Relaxed point defects in AgCdInSe3 (Cm)

Each is one defect in a periodic cell, named by the atoms that it adds and removes. Nearby atoms may have rearranged, and its site needn't be the most stable one. Unless it was free, the lattice is the bulk crystal's, which may come from another functional.

As in place of one Se atom (Ag8AsCd8In8Se23, charge +1), relaxed in r2SCAN+rVV10:
48
Lattice="2.6284 8.5249 -5.5328 2.6284 -8.5249 -5.5328 -11.5939 0 -5.4804" pbc="T T T"
Se -6.932 1.49 -14.45
Se -3.162 -1.984 -13.297
In -5.752 -1.986 -13.156
In -5.225 2.331 -12.514
As -6.799 0.27 -12.22
Se -6.287 -4.147 -11.623
Se -6.302 4.441 -11.478
Ag -8.8 -3.859 -11.344
Ag -1.809 -2.123 -11.049
Ag -1.702 2.174 -11.02
Se -2.569 0.038 -9.783
Se -2.415 -4.247 -9.696
Se -2.498 4.279 -9.724
Cd -4.974 -4.12 -9.321
Cd 2.063 -2.222 -9.323
Cd 2.046 2.007 -9.165
Cd -5.017 4.465 -9.127
Cd -4.948 0.164 -8.841
Se -5.492 -6.259 -7.86
Se 1.315 -4.332 -7.882
Se -5.832 -2.068 -7.887
Se 1.233 -0.153 -7.886
Se 1.34 4.217 -7.932
Se -5.851 2.318 -7.801
In -8.379 -1.985 -7.451
In -1.304 -0.034 -7.549
In -8.426 2.203 -7.496
In -1.213 4.236 -7.521
In -1.23 -4.275 -7.44
Se -1.947 -2.134 -6.074
Se -1.89 2.104 -6.107
Se -1.886 6.37 -6.113
Se -1.765 -6.438 -6.016
Se -9.057 0.109 -6.008
Ag 2.729 3.984 -5.747
Ag -4.543 -2.123 -5.591
Ag 2.532 -0.148 -5.578
Ag -4.465 2.15 -5.562
Ag 2.579 8.345 -5.472
Se 1.974 6.094 -4.341
Se -5.106 0.02 -4.207
Se 1.947 2.03 -4.234
Se 1.902 -2.221 -4.141
Cd -0.614 2.07 -3.757
Cd -0.685 -2.104 -3.723
Cd -7.666 0.044 -3.716
Se -1.275 0.003 -2.258
In -3.847 -0.022 -1.989

As in place of one Se atom (Ag8AsCd8In8Se23, charge +3), relaxed in r2SCAN+rVV10:
48
Lattice="2.6284 8.5249 -5.5328 2.6284 -8.5249 -5.5328 -11.5939 0 -5.4804" pbc="T T T"
Se -6.947 1.464 -14.525
Se -3.211 -2.012 -13.268
In -5.802 -2.036 -13.119
In -5.268 2.407 -12.601
As -6.82 0.315 -12.294
Se -6.349 -4.153 -11.571
Se -6.297 4.503 -11.529
Ag -8.845 4.016 -11.227
Ag -1.852 -2.043 -11.031
Ag -1.761 2.21 -11.034
Se -2.397 -4.218 -9.734
Se -2.494 0.09 -9.709
Se -9.545 2.07 -9.714
Se -2.533 4.271 -9.693
Cd 2.042 -2.33 -9.375
Cd -4.953 -4.154 -9.308
Cd 2.019 1.998 -9.242
Cd -5.069 4.447 -9.138
Cd -4.867 0.122 -8.739
Se -5.513 -6.303 -7.866
Se 1.354 -4.392 -7.875
Se -5.798 -2.108 -7.856
Se 1.302 -0.205 -7.949
Se 1.335 4.157 -7.923
Se -5.826 2.303 -7.792
In -1.195 -4.274 -7.469
In -8.347 -1.916 -7.483
In -1.221 -0.034 -7.461
In -1.215 4.227 -7.492
In -8.388 2.223 -7.426
Se -1.823 -6.421 -6.06
Se -1.938 -2.155 -6.077
Se -1.864 2.101 -6.059
Se -1.921 6.377 -6.134
Se -9.062 0.12 -6.002
Ag 2.729 -3.75 -5.836
Ag 2.512 -0.071 -5.643
Ag -4.529 -2.144 -5.54
Ag -4.458 2.148 -5.545
Ag 2.572 8.321 -5.492
Se 1.984 6.072 -4.353
Se 1.865 -2.066 -4.156
Se -5.124 0.017 -4.215
Cd -0.73 -2.167 -3.703
Cd -7.689 -0.014 -3.709
Cd -0.54 2.006 -3.738
Se -1.277 -0.037 -2.258
In -3.846 -0.012 -1.99

As in place of one Se atom (Ag8AsCd8In8Se23, charge +2, atomic moments summing to 0.7 μB), relaxed in r2SCAN+rVV10:
48
Lattice="2.6284 8.5249 -5.5328 2.6284 -8.5249 -5.5328 -11.5939 0 -5.4804" pbc="T T T"
Se -6.948 1.489 -14.489
Se -3.183 -1.997 -13.291
In -5.772 -2.004 -13.157
In -5.237 2.344 -12.545
As -6.814 0.286 -12.264
Se -6.321 -4.143 -11.617
Se -6.299 4.457 -11.509
Ag -8.862 4.007 -11.223
Ag -1.833 -2.087 -11.039
Ag -1.745 2.185 -11.047
Se -2.542 0.062 -9.753
Se -2.417 -4.234 -9.72
Se -2.512 4.267 -9.713
Cd 2.04 -2.262 -9.353
Cd -4.978 -4.128 -9.329
Cd 2.025 2.003 -9.211
Cd -5.039 4.458 -9.141
Cd -4.916 0.139 -8.788
Se -5.503 -6.28 -7.884
Se 1.325 -4.352 -7.887
Se -5.819 -2.092 -7.867
Se 1.256 -0.17 -7.92
Se 1.337 4.19 -7.932
Se -5.838 2.313 -7.802
In -1.223 -4.27 -7.46
In -8.368 -1.962 -7.466
In -1.274 -0.032 -7.513
In -8.403 2.211 -7.462
In -1.214 4.237 -7.511
Se -1.943 -2.141 -6.077
Se -1.88 2.107 -6.089
Se -1.909 6.38 -6.133
Se -1.801 -6.425 -6.044
Se -9.066 0.111 -6.014
Ag 2.761 -3.795 -5.86
Ag -4.532 -2.14 -5.562
Ag 2.514 -0.102 -5.609
Ag -4.46 2.152 -5.557
Ag 2.564 8.367 -5.482
Se 1.971 6.097 -4.367
Se 1.883 -2.138 -4.151
Se -5.116 0.019 -4.222
Se 1.989 2.062 -4.233
Cd -0.708 -2.131 -3.713
Cd -7.679 0.013 -3.725
Cd -0.588 2.045 -3.75
Se -1.283 -0.013 -2.263
In -3.855 -0.009 -1.998

As in place of one Se atom (Ag16AsCd16In16Se47, charge -1), relaxed in r2SCAN+rVV10:
96
Lattice="5.2568 8.5249 -11.0656 -5.2568 8.5249 11.0656 11.5939 8.5249 5.4804" pbc="T T T"
Se 8.438 10.635 -7.899
In 5.89 10.656 -7.545
Se 5.232 8.526 -6.112
Se 5.232 12.787 -6.116
Se 12.352 14.919 -6.131
Se 9.099 12.771 -4.242
Cd 6.529 8.526 -3.76
Cd 6.527 12.786 -3.766
Cd 13.634 14.92 -3.774
Se 5.821 6.396 -2.365
Se 5.819 10.655 -2.366
Se 12.953 12.774 -2.393
Se 5.825 14.9 -2.366
Se 12.922 17.051 -2.381
In 3.256 6.388 -2.007
In 3.255 10.663 -2.007
In 10.392 12.788 -2.041
In 3.263 14.939 -1.997
In 10.355 17.051 -2.016
Se 2.618 4.258 -0.575
Se 2.62 8.525 -0.578
Se 9.733 10.656 -0.609
Se 2.618 12.794 -0.575
Se 9.726 14.899 -0.61
Se 2.591 17.05 -0.573
Se 9.723 19.201 -0.609
Ag 7.135 10.64 -0.07
Ag 14.232 17.05 -0.079
Ag 7.124 14.906 -0.023
As 6.489 17.05 1.1
Se 6.46 8.526 1.304
Se 6.467 12.748 1.301
Se 13.568 14.914 1.271
Se 13.566 19.184 1.271
Cd 3.9 4.242 1.795
Cd 3.893 8.525 1.785
Cd 11.007 10.661 1.759
Cd 3.901 12.809 1.794
Cd 10.991 14.95 1.767
Cd 4.045 17.049 1.768
Cd 10.989 19.15 1.767
Se 10.295 8.525 3.142
Se 10.298 12.793 3.141
Se 10.298 21.307 3.142
Se 3.193 6.39 3.174
Se 3.194 10.66 3.174
Se 3.18 14.938 3.167
Se 10.298 17.05 3.178
In 7.665 17.049 3.316
In 0.631 6.395 3.53
In 7.735 8.524 3.51
In 0.631 10.656 3.529
In 7.732 12.807 3.515
In 0.633 14.92 3.522
In 7.731 21.293 3.514
Se 7.096 10.655 4.933
Se -0.026 12.788 4.949
Se 7.115 14.934 4.918
Se 7.116 19.165 4.917
Se -0.012 8.526 4.964
Ag 11.609 12.788 5.443
Ag 4.519 14.924 5.449
Ag 11.61 17.049 5.442
Ag 4.521 19.177 5.449
Ag 11.609 21.312 5.443
Ag 4.496 6.389 5.479
Ag -2.613 8.526 5.505
Ag 4.497 10.662 5.479
Se 3.836 8.525 6.832
Se 10.941 10.656 6.797
Se 3.841 12.804 6.824
Se 10.955 14.92 6.804
Se 3.841 17.05 6.82
Se 10.956 19.179 6.803
Se 10.941 23.444 6.798
Cd 1.267 8.525 7.336
Cd 8.376 10.656 7.291
Cd 1.269 12.792 7.299
Cd 8.374 14.927 7.257
Cd 8.375 19.172 7.256
Se 0.566 10.677 8.697
Se 7.695 12.8 8.674
Se 7.683 17.05 8.68
In 5.134 12.785 9.025
In 5.118 17.05 9.026
In -1.995 10.638 9.069
Se 4.478 14.919 10.456
Ag 1.86 10.67 11.042
Ag 8.978 12.788 10.982
Ag 1.881 14.939 10.997
Ag 8.977 21.312 10.982
Se 8.319 14.916 12.339
Se 8.318 19.183 12.34
Se 1.209 12.829 12.366
Cd 5.752 14.914 12.825
Ag 6.349 17.05 16.509

As in place of one Se atom (Ag16AsCd16In16Se47, atomic moments summing to 0.6 μB), relaxed in r2SCAN+rVV10:
96
Lattice="5.2568 8.5249 -11.0656 -5.2568 8.5249 11.0656 11.5939 8.5249 5.4804" pbc="T T T"
Se 8.437 10.638 -7.877
In 5.887 10.652 -7.529
Se 5.241 8.525 -6.095
Se 5.237 12.789 -6.114
Se 12.352 14.912 -6.146
Ag 2.645 8.524 -5.564
Se 9.098 12.782 -4.235
Cd 6.528 12.77 -3.764
Cd 13.644 14.912 -3.781
Cd 6.523 8.526 -3.733
Se 12.945 12.78 -2.387
Se 5.807 14.915 -2.395
Se 12.946 17.052 -2.392
Se 5.82 6.39 -2.337
Se 5.82 10.66 -2.337
In 3.254 6.394 -1.999
In 3.254 10.656 -1.999
In 10.387 12.771 -2.038
In 3.242 14.934 -1.994
In 10.386 17.051 -2.046
Se 2.612 4.26 -0.576
Se 2.608 8.525 -0.576
Se 9.711 10.663 -0.591
Se 2.612 12.791 -0.577
Se 9.765 14.912 -0.615
Se 2.593 17.049 -0.572
Se 9.764 19.189 -0.614
Ag 7.158 14.949 -0.119
Ag 0.017 4.263 -0.029
Ag 7.111 10.703 -0.022
Ag 0.017 12.788 -0.028
As 6.472 17.05 1.161
Se 6.473 8.527 1.299
Se 6.467 12.88 1.307
Se 13.583 14.917 1.273
Se 13.584 19.183 1.272
Cd 3.882 4.238 1.791
Cd 3.897 8.524 1.776
Cd 11.012 10.656 1.761
Cd 3.88 12.81 1.791
Cd 11.017 14.939 1.772
Cd 3.976 17.047 1.786
Cd 11.018 19.164 1.771
Se 10.31 12.792 3.149
Se 3.199 6.388 3.168
Se 10.308 8.526 3.154
Se 3.199 10.66 3.169
Se 3.179 14.934 3.192
Se 10.31 17.052 3.168
Se 10.31 21.309 3.15
In 7.701 17.052 3.407
In 0.631 6.388 3.521
In 7.751 8.526 3.508
In 0.631 10.661 3.521
In 7.754 12.822 3.533
In 0.629 14.922 3.539
In 7.753 21.283 3.534
Se -0.018 8.525 4.94
Se 7.096 10.667 4.918
Se 7.1 14.939 4.941
Se 7.1 19.164 4.941
Se -0.02 12.784 4.953
Ag 11.607 17.05 5.447
Ag -2.611 4.265 5.501
Ag 4.501 6.386 5.469
Ag -2.611 8.526 5.503
Ag 4.503 10.665 5.469
Ag -2.612 12.786 5.502
Ag 4.505 14.927 5.48
Ag 4.504 19.173 5.478
Se 3.848 8.525 6.819
Se 10.954 10.656 6.808
Se 3.841 12.793 6.831
Se 10.948 14.92 6.803
Se 3.833 17.05 6.845
Se 10.948 19.18 6.803
Se 10.954 23.443 6.81
Cd 1.276 8.526 7.289
Cd 8.388 10.665 7.282
Cd 1.271 12.805 7.303
Cd 8.378 14.932 7.284
Cd 8.378 19.17 7.285
Se 0.551 10.659 8.673
Se 7.688 12.796 8.678
Se 7.664 17.05 8.695
In 5.13 12.804 9.027
In -2.015 10.64 9.074
In 5.103 17.051 9.05
Se 4.456 14.914 10.474
Ag 1.9 10.628 10.95
Ag -5.24 8.525 11.038
Ag 1.856 14.877 11.043
Se 8.321 14.919 12.338
Se 8.322 19.18 12.34
Se 1.212 12.699 12.373
Cd 5.755 14.92 12.827

One interstitial H atom (Ag8Cd8HIn8Se24, charge +1), loosely relaxed in r2SCAN+rVV10:
49
Lattice="2.6284 8.5249 -5.5328 2.6284 -8.5249 -5.5328 -11.5939 0 -5.4804" pbc="T T T"
Cd -2.613 -0.005 -14.749
In -5.709 -2.149 -13.054
In -5.721 2.112 -13.045
Se -6.368 -4.278 -11.624
Se -6.35 -0.024 -11.621
Se -6.374 4.249 -11.627
Ag -1.834 -2.237 -11.086
Ag -1.852 2.136 -11.051
Se -2.466 -0.048 -9.784
Se -2.545 -4.313 -9.672
Se -2.487 4.304 -9.744
Cd -5.142 -4.288 -9.268
Cd 2.083 -2.128 -9.27
Cd -5.025 -0.051 -9.306
Cd 2.085 2.135 -9.265
Cd -5.068 4.256 -9.312
Se 1.37 -4.26 -7.873
Se -5.775 -2.139 -7.882
Se 1.367 -0.001 -7.892
Se -5.783 2.095 -7.947
Se 1.386 4.268 -7.88
Se -5.775 -6.391 -7.815
Se -5.765 6.346 -7.843
In -1.192 -0.027 -7.582
In -1.166 4.266 -7.56
In -1.175 -4.284 -7.509
In -8.337 -2.153 -7.517
In -8.342 2.126 -7.514
Se -1.886 -6.387 -6.064
Se -1.819 -2.134 -6.109
Se -8.978 -0.013 -6.09
Se -1.782 2.119 -6.121
Se -1.87 6.357 -6.078
Ag -4.297 2.627 -5.925
Ag -4.387 -2.185 -5.68
Ag 2.648 -4.279 -5.574
Ag 2.668 -0.023 -5.618
Ag 2.642 4.225 -5.574
H -4.905 1.2 -4.593
Se 2.005 -6.423 -4.254
Se 2.004 6.376 -4.256
Se 2.006 -2.134 -4.249
Se 1.999 2.09 -4.247
Se -5.197 -0.214 -4.06
Cd -0.545 -2.141 -3.753
Cd -0.547 2.152 -3.729
Se -1.264 -0.002 -2.368
In -3.77 -0.005 -1.837
Ag 0.032 -0.023 -0.079

One interstitial H atom (Ag8Cd8HIn8Se24, charge -1), loosely relaxed in r2SCAN+rVV10:
49
Lattice="2.6284 8.5249 -5.5328 2.6284 -8.5249 -5.5328 -11.5939 0 -5.4804" pbc="T T T"
Cd -2.5 -0.001 -14.683
Se -3.181 -2.154 -13.329
Se -3.18 2.152 -13.329
In -5.752 -2.191 -12.956
In -5.751 2.187 -12.955
Se -6.27 -4.462 -11.733
Se -6.271 4.459 -11.734
Se -6.393 -0.002 -11.572
Ag -8.792 -4.335 -11.118
Ag -1.849 -2.168 -11.064
Ag -1.849 2.166 -11.063
Ag -8.791 4.326 -11.117
Ag 5.103 -0.003 -10.994
Se -2.533 -4.284 -9.703
Se -2.501 -0.001 -9.75
Se -2.534 4.282 -9.705
Cd -5.146 -4.323 -9.343
Cd -5.147 4.322 -9.344
Cd 2.016 -2.163 -9.246
Cd -5.08 0 -9.203
Cd 2.016 2.159 -9.246
H -7.795 -0.002 -8.506
Se -5.667 -2.207 -7.858
Se 1.32 -0.002 -7.894
Se -5.668 2.207 -7.859
Se 1.304 -4.281 -7.834
Se 1.305 4.277 -7.835
In -8.227 -1.71 -7.719
In -8.228 1.709 -7.718
In -1.261 -4.26 -7.503
In -1.239 -0.002 -7.541
In -1.26 4.255 -7.506
Se -1.89 -6.399 -6.074
Se -1.888 -2.115 -6.078
Se -1.887 2.111 -6.078
Se -1.891 6.394 -6.075
Se -9.15 -0.002 -5.872
Ag 2.566 -0.003 -5.56
Ag -4.475 -2.125 -5.53
Ag -4.474 2.125 -5.531
Se 1.933 -2.231 -4.318
Se 1.93 2.225 -4.317
Se 1.949 -6.342 -4.167
Se -5.186 0.001 -4.173
Se 1.949 6.335 -4.168
Cd -0.587 -2.139 -3.724
Cd -0.591 2.135 -3.722
Se -1.3 -0.003 -2.315
In -3.868 -0.002 -1.992
